Relaxed structures: Pm-3m Ti3AlN(111) on Cmcm Pd3Te2(021)

4 cells of Ti3AlN(111) on 3 of Pd3Te2(021), with [1-10] along [100]; the film is strained by +1.2% and +0.0% in the plane and −0.4% along its normal. The learned potential PET-MAD placed the film on the substrate, for up to three pairs of terminations. DFT then relaxed up to 6 Å on each side of the interface, with the rest of the substrate held and the rest of the film rigid, and the same atoms of each slab alone.

The interface (20 Al, 20 N, 54 Pd, 36 Te and 60 Ti atoms), relaxed in r2SCAN+rVV10:
190
Lattice="-11.6248 0 0 -5.8124 -10.187 0 0 0 40.32" pbc="T T F"
Te -11.624 -4.984 7.197
Te -7.749 -4.984 7.197
Te -3.874 -4.984 7.197
Pd -13.562 -6.625 8.09
Pd -9.687 -6.625 8.09
Pd -5.812 -6.625 8.09
Te -9.689 -1.392 8.055
Te -5.814 -1.392 8.055
Te -1.939 -1.392 8.055
Pd -13.563 -9.766 8.467
Pd -9.688 -9.766 8.467
Pd -5.813 -9.766 8.467
Pd -13.564 -3.982 8.988
Pd -9.689 -3.982 8.988
Pd -5.814 -3.982 8.988
Te -15.499 -8.05 9.33
Te -11.624 -8.05 9.33
Te -7.749 -8.05 9.33
Pd -11.625 -1.788 10.098
Pd -7.75 -1.788 10.098
Pd -3.875 -1.788 10.098
Te -11.625 -4.337 10.842
Te -7.75 -4.337 10.842
Te -3.875 -4.337 10.842
Pd -13.562 -6.217 10.873
Pd -9.687 -6.217 10.873
Pd -5.812 -6.217 10.873
Pd -13.564 -9.25 11.182
Pd -9.689 -9.25 11.182
Pd -5.814 -9.25 11.182
Te -9.684 -0.884 11.995
Te -5.809 -0.884 11.995
Te -1.934 -0.884 11.995
Pd -11.625 -2.657 12.929
Pd -7.75 -2.657 12.929
Pd -3.875 -2.657 12.929
Te -13.562 -7.557 13.172
Te -9.687 -7.557 13.172
Te -5.812 -7.557 13.172
Pd -11.625 -5.667 13.214
Pd -7.75 -5.667 13.214
Pd -3.875 -5.667 13.214
Pd -13.562 -10.152 13.977
Pd -9.687 -10.152 13.977
Pd -5.812 -10.152 13.977
Te -13.562 -3.952 14.5
Te -9.687 -3.952 14.5
Te -5.812 -3.952 14.5
Pd -15.5 -7.939 15.023
Pd -11.625 -7.939 15.023
Pd -7.75 -7.939 15.023
Pd -11.625 -2.238 15.787
Pd -7.75 -2.238 15.787
Pd -3.875 -2.238 15.787
Te -9.687 -0.348 15.829
Te -5.812 -0.348 15.829
Te -1.937 -0.348 15.829
Pd -7.77 -5.234 16.016
Pd -3.864 -5.191 16.048
Pd -11.573 -5.233 16.168
Te -13.54 -6.969 16.917
Te -5.8 -7.009 16.913
Te -9.69 -7.224 17.003
Pd -15.519 -8.728 17.796
Pd -11.012 -9.278 18.071
Pd -7.989 -9.044 18.105
Te -7.902 -3.544 18.12
Te -3.708 -3.396 18.201
Pd -1.668 -1.628 18.197
Te -11.628 -3.637 18.327
Pd -5.886 -1.86 18.284
Pd -9.876 -1.659 18.35
Pd -7.798 -6.232 18.661
Pd -3.755 -6.043 18.718
Te -13.493 -10.052 18.876
Pd -11.599 -6.709 18.953
Te -5.77 -9.929 19.411
Te -5.863 -5.646 20.427
Te -4.534 -0.468 20.368
Pd -1.892 -3.209 20.584
Te -13.485 -6.005 20.66
Te -9.628 -5.969 20.682
Pd -7.616 -2.454 20.664
Pd -16.084 -7.904 20.772
Pd -4.882 -3.109 20.834
Pd -7.522 -7.943 20.916
Pd -10.364 -2.987 20.853
Pd -1.976 -0.493 20.934
Pd -12.257 -8.785 20.997
Pd -9.234 -0.255 21.019
Ti -7.223 -4.194 22.531
Ti -11.868 -1.836 22.517
Ti -11.605 -6.922 22.613
Ti -10.052 -9.424 22.767
Ti -3.168 -1.977 22.788
Ti -6.042 -1.548 22.764
Al -13.483 -9.607 22.927
Ti -14.542 -7.157 22.876
Ti -5.87 -6.782 22.913
Al -4.291 -4.451 22.852
Ti -13.134 -4.41 22.922
Al -10.265 -4.346 22.912
Ti -16.351 -9.444 22.967
Al -7.391 -9.297 22.983
Ti -8.961 -1.899 22.962
Ti -8.733 -6.798 23.055
N -10.343 -7.736 23.933
N -7.299 -2.715 23.908
N -1.516 -2.559 23.891
N -4.475 -7.727 24.049
Ti -11.876 -8.663 24.986
Ti -5.764 -3.497 25.026
Al -4.466 -0.932 25.036
Al -13.171 -6.055 25.101
Ti -8.702 -3.663 25.144
Ti -11.644 -3.342 25.134
Al -10.288 -0.947 25.144
Ti -1.554 -0.845 25.068
Ti -10.432 -6.063 25.195
Al -7.339 -6.012 25.176
Ti -4.278 -6.011 25.186
Ti -2.863 -3.43 25.242
Ti -7.418 -1.084 25.241
Ti -14.764 -8.718 25.252
Ti -8.967 -8.533 25.288
Ti -6.013 -8.387 25.255
N -13.181 -9.466 26.328
N -7.396 -9.416 26.337
N -10.27 -4.328 26.305
N -4.42 -4.309 26.326
Ti -13.178 -7.672 27.406
Ti -5.942 -5.223 27.42
Ti -11.651 -0.058 27.438
Ti -5.83 -0.036 27.443
Al -10.321 -7.724 27.534
Al -4.46 -7.712 27.536
Ti -8.899 -5.3 27.515
Ti -11.797 -5.057 27.495
Al -7.342 -2.683 27.512
Ti -10.129 -2.628 27.49
Ti -4.514 -2.62 27.481
Al -1.515 -2.601 27.514
Ti -2.965 -0.181 27.495
Ti -7.438 -7.784 27.605
Ti -3.021 -5.133 27.569
Ti -8.743 -0.093 27.598
N -13.175 -6.029 28.686
N -7.363 -6.029 28.686
N -10.269 -0.936 28.686
N -4.457 -0.936 28.686
Ti -16.079 -9.429 29.872
Al -13.173 -9.426 29.851
Ti -10.267 -9.429 29.872
Al -7.36 -9.426 29.851
Ti -14.626 -6.879 29.867
Ti -11.723 -6.878 29.863
Ti -8.814 -6.879 29.867
Ti -5.91 -6.878 29.863
Ti -13.173 -4.336 29.872
Al -10.266 -4.333 29.851
Ti -7.361 -4.336 29.872
Al -4.454 -4.333 29.851
Ti -11.72 -1.786 29.867
Ti -8.817 -1.784 29.863
Ti -5.908 -1.786 29.867
Ti -3.004 -1.784 29.863
N -10.269 -7.728 31.064
N -4.456 -7.728 31.064
N -7.363 -2.635 31.064
N -1.55 -2.635 31.064
Al -13.178 -6.028 32.194
Al -7.365 -6.028 32.194
Al -10.271 -0.935 32.194
Al -4.459 -0.935 32.194
Ti -14.644 -8.558 32.297
Ti -11.716 -8.557 32.29
Ti -8.831 -8.558 32.297
Ti -5.904 -8.557 32.29
Ti -10.273 -6.034 32.275
Ti -4.461 -6.034 32.275
Ti -11.738 -3.465 32.297
Ti -8.81 -3.463 32.29
Ti -5.925 -3.465 32.297
Ti -2.998 -3.463 32.29
Ti -7.367 -0.941 32.275
Ti -1.555 -0.941 32.275
N -13.177 -9.432 33.141
N -7.364 -9.432 33.141
N -10.271 -4.339 33.141
N -4.458 -4.339 33.141

The strained slab of Pm-3m Ti3AlN(111) alone (20 Al, 20 N and 60 Ti atoms), relaxed in r2SCAN+rVV10:
100
Lattice="-11.6248 0 0 -5.8124 -10.187 0 0 0 24" pbc="T T F"
Al -13.09 -9.432 6.719
Al -7.278 -9.433 6.719
Al -10.184 -4.339 6.719
Al -4.372 -4.34 6.72
Ti -11.625 -6.889 6.948
Ti -5.813 -6.892 6.948
Ti -8.721 -1.799 6.949
Ti -2.908 -1.798 6.949
Ti -15.989 -9.424 6.971
Ti -10.179 -9.425 6.972
Ti -14.539 -6.891 6.953
Ti -8.727 -6.891 6.952
Ti -13.085 -4.331 6.971
Ti -7.272 -4.332 6.973
Ti -11.635 -1.794 6.952
Ti -5.822 -1.797 6.951
N -15.992 -7.725 8.054
N -10.179 -7.725 8.054
N -13.085 -2.632 8.054
N -7.272 -2.631 8.054
Ti -14.541 -8.576 9.241
Ti -11.637 -8.575 9.237
Ti -8.728 -8.576 9.24
Ti -5.825 -8.578 9.235
Al -13.086 -6.031 9.174
Ti -10.179 -6.032 9.241
Al -7.273 -6.031 9.174
Ti -4.369 -6.032 9.241
Ti -11.632 -3.482 9.239
Ti -8.729 -3.483 9.238
Ti -5.82 -3.481 9.24
Ti -2.917 -3.485 9.237
Al -10.18 -0.937 9.174
Ti -7.274 -0.937 9.24
Al -4.367 -0.938 9.174
Ti -1.462 -0.939 9.243
N -13.089 -9.428 10.407
N -7.277 -9.428 10.407
N -10.182 -4.334 10.407
N -4.37 -4.335 10.407
Al -15.995 -7.726 11.592
Ti -13.087 -7.724 11.582
Al -10.182 -7.726 11.592
Ti -7.274 -7.723 11.58
Ti -14.539 -5.18 11.582
Ti -11.638 -5.182 11.583
Ti -8.726 -5.178 11.582
Ti -5.826 -5.18 11.584
Al -13.088 -2.633 11.592
Ti -10.181 -2.63 11.581
Al -7.276 -2.632 11.592
Ti -4.366 -2.63 11.581
Ti -11.631 -0.085 11.581
Ti -8.731 -0.089 11.584
Ti -5.819 -0.085 11.581
Ti -2.919 -0.087 11.585
N -13.091 -6.024 12.766
N -7.278 -6.024 12.766
N -10.185 -0.93 12.766
N -4.372 -0.93 12.766
Al -13.088 -9.421 13.931
Al -7.276 -9.421 13.931
Ti -14.542 -6.874 13.947
Ti -11.639 -6.872 13.943
Ti -8.729 -6.874 13.947
Ti -5.826 -6.872 13.943
Al -10.182 -4.327 13.931
Al -4.37 -4.327 13.931
Ti -11.636 -1.78 13.947
Ti -8.732 -1.779 13.943
Ti -5.823 -1.78 13.947
Ti -2.92 -1.779 13.943
Ti -15.995 -9.424 13.952
Ti -10.182 -9.424 13.952
Ti -13.089 -4.33 13.952
Ti -7.276 -4.33 13.952
N -15.997 -7.723 15.143
N -10.184 -7.723 15.143
N -13.091 -2.629 15.143
N -7.278 -2.629 15.143
Al -13.093 -6.023 16.274
Al -7.281 -6.023 16.274
Al -10.187 -0.929 16.274
Al -4.375 -0.929 16.274
Ti -14.559 -8.553 16.377
Ti -11.632 -8.551 16.37
Ti -8.747 -8.553 16.377
Ti -5.819 -8.551 16.37
Ti -10.189 -6.029 16.355
Ti -4.377 -6.029 16.355
Ti -11.653 -3.459 16.377
Ti -8.726 -3.458 16.37
Ti -5.841 -3.459 16.377
Ti -2.913 -3.458 16.37
Ti -7.283 -0.935 16.355
Ti -1.47 -0.935 16.355
N -13.092 -9.427 17.221
N -7.28 -9.427 17.221
N -10.186 -4.334 17.221
N -4.374 -4.334 17.221

The interface (20 Al, 20 N, 54 Pd, 36 Te and 60 Ti atoms), relaxed in r2SCAN+rVV10:
190
Lattice="-11.6248 0 0 -5.8124 -10.187 0 0 0 40.32" pbc="T T F"
Pd -9.684 -3.325 6.921
Pd -5.809 -3.325 6.921
Pd -1.934 -3.325 6.921
Te -11.623 -5.017 7.481
Te -7.748 -5.017 7.481
Te -3.873 -5.017 7.481
Pd -13.562 -6.638 8.581
Pd -9.687 -6.638 8.581
Pd -5.812 -6.638 8.581
Te -9.691 -1.315 8.568
Te -5.816 -1.315 8.568
Te -1.941 -1.315 8.568
Pd -13.566 -9.685 8.935
Pd -9.691 -9.685 8.935
Pd -5.816 -9.685 8.935
Pd -13.568 -4.019 9.552
Pd -9.693 -4.019 9.552
Pd -5.818 -4.019 9.552
Te -15.5 -8.006 9.879
Te -11.625 -8.006 9.879
Te -7.75 -8.006 9.879
Pd -11.624 -1.753 10.585
Pd -7.749 -1.753 10.585
Pd -3.875 -1.753 10.585
Te -11.629 -4.321 11.338
Te -7.754 -4.321 11.338
Te -3.879 -4.321 11.338
Pd -13.566 -6.227 11.377
Pd -9.691 -6.227 11.377
Pd -5.816 -6.227 11.377
Pd -13.565 -9.228 11.664
Pd -9.69 -9.228 11.664
Pd -5.815 -9.228 11.664
Te -9.687 -0.835 12.51
Te -5.812 -0.835 12.51
Te -1.938 -0.835 12.51
Pd -11.625 -2.657 13.421
Pd -7.75 -2.657 13.421
Pd -3.875 -2.657 13.421
Te -13.562 -7.557 13.664
Te -9.687 -7.557 13.664
Te -5.812 -7.557 13.664
Pd -11.625 -5.667 13.706
Pd -7.75 -5.667 13.706
Pd -3.875 -5.667 13.706
Pd -13.562 -10.152 14.469
Pd -9.687 -10.152 14.469
Pd -5.812 -10.152 14.469
Te -13.562 -3.952 14.992
Te -9.687 -3.952 14.992
Te -5.812 -3.952 14.992
Pd -15.5 -7.939 15.515
Pd -11.625 -7.939 15.515
Pd -7.75 -7.939 15.515
Pd -7.734 -2.189 16.147
Pd -11.654 -2.216 16.182
Pd -3.869 -2.253 16.269
Te -9.695 -0.383 16.339
Te -5.791 -0.366 16.414
Te -1.956 -0.351 16.375
Pd -11.734 -5.277 16.588
Pd -7.66 -5.228 16.577
Pd -3.876 -5.213 16.605
Te -13.655 -7.169 17.413
Te -9.641 -7.155 17.41
Te -5.772 -7.099 17.417
Pd -15.609 -9.001 18.403
Pd -11.6 -8.793 18.386
Pd -7.695 -8.848 18.46
Te -11.768 -3.421 18.52
Te -7.722 -3.272 18.524
Te -3.945 -3.551 18.748
Pd -9.836 -1.624 18.756
Pd -2.103 -1.647 18.855
Pd -5.736 -1.567 18.986
Pd -11.088 -6.002 19.291
Pd -8.159 -5.971 19.28
Pd -3.832 -6.401 19.358
Te -0.084 -0.06 20.16
Te -3.798 -0.155 20.409
Te -13.238 -9.784 20.467
Te -6.073 -6.154 20.887
Te -13.208 -6.031 20.871
Te -9.646 -4.445 21.005
Pd -11.097 -8.036 21.132
Pd -8.141 -2.099 21.111
Pd -15.575 -8.724 21.249
Pd -8.234 -8.014 21.151
Pd -5.378 -3.288 21.199
Pd -2.486 -3.276 21.172
Ti -5.465 -0.273 22.77
Ti -2.385 -0.267 22.828
Ti -11.145 -0.287 22.921
Ti -12.839 -7.913 23.036
Ti -6.522 -7.938 23.048
Al -12.553 -2.78 23.034
Ti -11.098 -5.612 23.062
Ti -8.252 -5.625 23.074
Al -6.83 -2.793 23.141
Ti -8.388 -0.186 23.133
Al -9.674 -7.981 23.165
Ti -9.726 -2.828 23.202
Ti -3.908 -2.737 23.205
Ti -5.447 -5.151 23.265
Ti -13.906 -5.143 23.266
Al -15.483 -7.826 23.408
N -12.557 -9.624 24.149
N -6.772 -9.642 24.138
N -9.685 -4.608 24.223
N -3.867 -4.489 24.302
Al -3.868 -1.076 25.323
Ti -11.127 -8.755 25.366
Ti -8.154 -8.752 25.404
Al -12.581 -6.269 25.384
Al -6.781 -6.269 25.391
Ti -11.211 -3.76 25.355
Ti -8.24 -3.7 25.411
Al -9.686 -1.156 25.367
Ti -1.039 -1.151 25.351
Ti -6.71 -1.118 25.393
Ti -5.296 -8.918 25.487
Ti -13.98 -8.844 25.525
Ti -9.677 -6.238 25.491
Ti -3.883 -6.22 25.517
Ti -5.307 -3.696 25.556
Ti -2.476 -3.675 25.576
N -15.489 -7.951 26.624
N -9.673 -7.971 26.575
N -12.559 -2.826 26.582
N -6.799 -2.818 26.594
Ti -9.676 -9.682 27.722
Ti -11.103 -1.964 27.717
Al -6.778 -9.654 27.777
Ti -15.464 -9.633 27.82
Al -12.56 -9.649 27.788
Ti -14.057 -7.079 27.808
Ti -11.149 -7.134 27.775
Ti -8.252 -7.122 27.811
Ti -5.353 -7.129 27.785
Ti -12.549 -4.53 27.796
Al -9.687 -4.536 27.783
Ti -6.836 -4.541 27.785
Al -3.874 -4.549 27.833
Ti -8.207 -1.95 27.77
Ti -5.302 -2.035 27.789
Ti -2.389 -1.997 27.8
N -12.587 -6.25 28.962
N -6.775 -6.25 28.962
N -9.681 -1.157 28.962
N -3.869 -1.157 28.962
Al -15.491 -7.947 30.127
Ti -12.585 -7.943 30.148
Al -9.678 -7.947 30.127
Ti -6.773 -7.943 30.148
Ti -14.038 -5.4 30.143
Ti -11.135 -5.402 30.139
Ti -8.226 -5.4 30.143
Ti -5.323 -5.402 30.139
Al -12.585 -2.853 30.127
Al -6.772 -2.853 30.127
Ti -9.679 -2.85 30.148
Ti -3.867 -2.85 30.148
Ti -11.132 -0.307 30.143
Ti -8.229 -0.308 30.139
Ti -5.32 -0.307 30.143
Ti -2.417 -0.308 30.139
N -12.587 -9.645 31.339
N -6.775 -9.645 31.339
N -9.681 -4.551 31.339
N -3.869 -4.551 31.339
Al -12.59 -6.251 32.47
Al -6.777 -6.251 32.47
Al -9.684 -1.158 32.47
Al -3.871 -1.158 32.47
Ti -14.035 -8.816 32.566
Ti -11.15 -8.815 32.573
Ti -8.222 -8.816 32.566
Ti -5.337 -8.815 32.573
Ti -9.686 -6.245 32.551
Ti -3.873 -6.245 32.551
Ti -11.128 -3.722 32.566
Ti -8.244 -3.721 32.573
Ti -5.316 -3.722 32.566
Ti -2.431 -3.721 32.573
Ti -6.779 -1.152 32.551
Ti -0.967 -1.152 32.551
N -15.495 -7.94 33.417
N -9.683 -7.94 33.417
N -12.589 -2.847 33.417
N -6.777 -2.847 33.417

The interface (20 Al, 20 N, 54 Pd, 36 Te and 60 Ti atoms), relaxed in r2SCAN+rVV10:
190
Lattice="-11.6248 0 0 -5.8124 -10.187 0 0 0 40.32" pbc="T T F"
Te -11.633 -5.382 7.282
Te -7.759 -5.382 7.282
Te -3.884 -5.382 7.282
Pd -9.699 -0.324 7.533
Pd -5.824 -0.324 7.533
Pd -1.949 -0.324 7.533
Pd -13.571 -3.55 7.697
Pd -9.696 -3.55 7.697
Pd -5.821 -3.55 7.697
Pd -15.5 -7.797 8.458
Pd -11.625 -7.797 8.458
Pd -7.75 -7.797 8.458
Te -11.635 -1.79 8.523
Te -7.76 -1.79 8.523
Te -3.885 -1.79 8.523
Pd -13.563 -5.716 9.399
Pd -9.688 -5.716 9.399
Pd -5.813 -5.716 9.399
Te -13.562 -8.31 10.096
Te -9.687 -8.31 10.096
Te -5.812 -8.31 10.096
Pd -15.497 -10.143 10.2
Pd -11.622 -10.143 10.2
Pd -7.747 -10.143 10.2
Pd -9.69 -2.958 10.391
Pd -5.814 -2.958 10.391
Pd -1.94 -2.958 10.391
Te -11.621 -4.803 11.238
Te -7.746 -4.803 11.238
Te -3.871 -4.803 11.238
Pd -13.562 -6.609 12.192
Pd -9.687 -6.609 12.192
Pd -5.812 -6.609 12.192
Te -9.687 -1.322 12.435
Te -5.812 -1.322 12.435
Te -1.938 -1.322 12.435
Pd -13.562 -9.619 12.477
Pd -9.687 -9.619 12.477
Pd -5.812 -9.619 12.477
Pd -13.562 -3.918 13.24
Pd -9.687 -3.918 13.24
Pd -5.812 -3.918 13.24
Te -15.5 -7.905 13.763
Te -11.625 -7.905 13.763
Te -7.75 -7.905 13.763
Pd -11.625 -1.705 14.286
Pd -7.75 -1.705 14.286
Pd -3.875 -1.705 14.286
Pd -13.562 -6.19 15.05
Pd -9.687 -6.19 15.05
Pd -5.812 -6.19 15.05
Te -11.625 -4.301 15.091
Te -7.75 -4.301 15.091
Te -3.875 -4.301 15.091
Pd -13.562 -9.201 15.334
Pd -9.687 -9.201 15.334
Pd -5.812 -9.201 15.334
Te -5.825 -0.861 16.329
Te -1.963 -0.852 16.281
Te -9.676 -0.847 16.289
Pd -7.756 -2.667 17.23
Pd -3.879 -2.66 17.223
Pd -11.627 -2.582 17.161
Te -13.593 -7.53 17.293
Te -9.679 -7.522 17.29
Te -5.824 -7.477 17.302
Pd -11.64 -5.599 17.502
Pd -7.766 -5.529 17.578
Pd -3.867 -5.529 17.561
Pd -5.79 -10.085 18.221
Pd -3.921 -0.056 18.239
Pd -7.689 -0.069 18.256
Te -13.499 -3.843 18.763
Te -9.758 -3.838 18.766
Pd -11.634 -8.096 19.004
Te -5.801 -3.797 18.953
Pd -15.557 -7.896 19.092
Pd -7.721 -7.93 19.072
Pd -11.623 -2.213 20.241
Te -9.64 -0.201 20.189
Te -1.967 -0.224 20.175
Te -5.809 -0.39 20.383
Pd -11.626 -5.132 20.494
Pd -7.894 -2.299 20.487
Pd -3.746 -2.295 20.481
Pd -8.059 -5.084 20.635
Pd -3.608 -5.081 20.629
Te -9.731 -7.253 20.695
Te -13.532 -7.241 20.694
Te -5.83 -6.843 20.88
Ti -5.824 -3.498 22.156
Ti -11.634 -3.544 22.502
Al -8.697 -3.601 22.604
Al -2.951 -3.598 22.6
Ti -10.146 -1.182 22.594
Ti -1.499 -1.179 22.599
Ti -7.282 -0.962 22.723
Ti -4.36 -0.963 22.732
Ti -14.691 -8.722 22.752
Al -11.632 -8.72 22.825
Ti -8.568 -8.724 22.751
Al -5.819 -8.737 22.871
Ti -13.104 -5.951 22.926
Ti -10.168 -5.958 22.93
Ti -7.297 -6.003 23.023
Ti -4.348 -6.001 23.02
N -5.825 -2.094 23.666
N -11.636 -1.958 23.8
N -14.5 -7.044 23.963
N -8.77 -7.049 23.964
Ti -7.249 -2.903 24.934
Ti -4.399 -2.901 24.932
Ti -13.092 -2.81 25.008
Ti -10.185 -2.812 25.01
Ti -11.634 -0.252 25.026
Al -8.739 -0.286 24.988
Al -2.908 -0.286 24.992
Ti -13.071 -7.985 25.084
Ti -10.196 -7.993 25.089
Al -11.635 -5.309 25.112
Ti -5.824 -0.41 25.081
Ti -15.992 -7.874 25.154
Ti -7.277 -7.873 25.152
Ti -14.481 -5.396 25.236
Ti -8.787 -5.401 25.238
Al -5.823 -5.357 25.183
N -8.711 -3.634 26.212
N -2.936 -3.632 26.213
N -11.638 -8.823 26.265
N -5.824 -8.77 26.275
Ti -15.988 -9.658 27.396
Ti -7.286 -9.658 27.398
Ti -13.089 -9.635 27.433
Ti -10.186 -9.636 27.433
Ti -11.634 -7.058 27.406
Al -11.635 -1.959 27.403
Al -5.825 -2.004 27.401
Ti -8.673 -1.943 27.371
Ti -2.976 -1.943 27.37
Al -14.53 -7.081 27.475
Al -8.743 -7.083 27.475
Ti -5.825 -7.1 27.502
Ti -7.298 -4.519 27.457
Ti -4.35 -4.517 27.456
Ti -13.078 -4.426 27.468
Ti -10.188 -4.429 27.472
N -11.638 -5.369 28.613
N -5.825 -5.369 28.613
N -8.732 -0.276 28.613
N -2.919 -0.276 28.613
Ti -14.542 -8.77 29.799
Al -11.635 -8.766 29.778
Ti -8.729 -8.77 29.799
Al -5.823 -8.766 29.778
Ti -13.089 -6.219 29.793
Ti -10.185 -6.218 29.79
Ti -7.276 -6.219 29.793
Ti -4.373 -6.218 29.79
Ti -11.636 -3.676 29.799
Al -8.729 -3.673 29.778
Ti -5.823 -3.676 29.799
Al -2.916 -3.673 29.778
Ti -10.182 -1.126 29.793
Ti -7.279 -1.124 29.79
Ti -4.37 -1.126 29.793
Ti -1.467 -1.124 29.79
N -14.544 -7.068 30.99
N -8.731 -7.068 30.99
N -11.638 -1.975 30.99
N -5.825 -1.975 30.99
Al -11.64 -5.368 32.121
Al -5.828 -5.368 32.121
Al -8.734 -0.275 32.121
Al -2.922 -0.275 32.121
Ti -15.991 -7.897 32.217
Ti -13.106 -7.898 32.224
Ti -10.179 -7.897 32.217
Ti -7.294 -7.898 32.224
Ti -14.548 -5.374 32.202
Ti -8.736 -5.374 32.202
Ti -13.085 -2.804 32.217
Ti -10.2 -2.805 32.224
Ti -7.272 -2.804 32.217
Ti -4.388 -2.805 32.224
Ti -11.642 -0.281 32.202
Ti -5.83 -0.281 32.202
N -11.639 -8.773 33.067
N -5.827 -8.773 33.067
N -8.733 -3.679 33.067
N -2.921 -3.679 33.067
